Relaxed point defects in Mg4Te3S (Pmm2)

Each is one defect in a periodic cell, named by the atoms that it adds and removes. Nearby atoms may have rearranged, and its site needn't be the most stable one. Unless it was free, the lattice is the bulk crystal's, which may come from another functional.

One interstitial Ar atom (ArMg32S8Te24), relaxed in r2SCAN+rVV10 with the lattice free:
65
Lattice="-8.9339 -8.8405 -0.053 -8.9458 8.8526 -0.0371 26.7556 -0.029 -12.3187" pbc="T T T"
Mg 17.798 -0.145 -12.307
Mg 8.927 0.054 -12.312
Mg 13.376 4.403 -12.087
Mg 13.394 -4.439 -12.029
Mg 17.865 -4.426 -11.989
Mg 17.84 4.448 -11.982
S 11.15 -4.412 -10.814
S 15.621 -4.429 -10.775
Te 20.103 -0.195 -10.817
Te 6.63 -0.017 -10.779
S 11.166 4.403 -10.807
S 15.585 4.411 -10.785
Te 15.578 -0.069 -10.655
Te 11.186 0.062 -10.736
Mg 11.057 -6.574 -9.625
Mg 6.675 -2.433 -9.377
Mg 11.163 -2.366 -9.416
Mg 6.675 2.423 -9.377
Mg 11.172 2.441 -9.299
Mg 15.606 2.405 -9.331
Mg 11.181 6.364 -9.298
Mg 15.612 -2.504 -9.236
Te 4.279 2.183 -7.983
Te 8.958 -6.483 -7.754
Te 4.476 -2.359 -7.688
Te 8.928 -2.338 -7.72
Te 8.904 2.358 -7.706
Te 8.942 6.506 -7.677
Te 13.313 -2.413 -7.629
Te 13.406 2.29 -7.641
Mg 3.035 4.258 -6.631
Mg 0.015 0.02 -6.277
Mg -4.494 -0.036 -6.23
Mg 4.456 0.003 -6.241
Mg 8.919 0.019 -6.228
Mg 4.5 -4.455 -5.86
Mg 0.319 -4.416 -5.875
Mg -0.365 4.44 -5.92
Ar 4.793 3.559 -4.837
Te -6.75 0.045 -4.624
Te -2.217 0.02 -4.623
Te 2.228 0.019 -4.583
Te 6.696 0.059 -4.563
S -2.369 4.429 -4.55
S 1.705 4.413 -4.591
S 2.433 -4.422 -4.547
S -1.321 -4.392 -4.194
Mg -6.77 -2.393 -3.243
Mg -2.272 6.489 -3.16
Mg -2.006 -2.383 -3.128
Mg 2.254 -2.41 -3.109
Mg -6.68 2.443 -3.122
Mg -2.234 2.399 -3.124
Mg 2.185 2.409 -3.101
Mg -1.95 -6.402 -3.029
Te -4.43 -2.401 -1.683
Te -4.4 -6.522 -1.555
Te -8.972 -2.355 -1.562
Te -4.444 2.314 -1.469
Te -4.462 6.535 -1.477
Te -0.015 2.345 -1.44
Te 0.116 -2.225 -1.348
Te -8.788 2.261 -1.313
Mg -4.411 -0.097 -0.134
Mg -13.351 0.033 -0.075
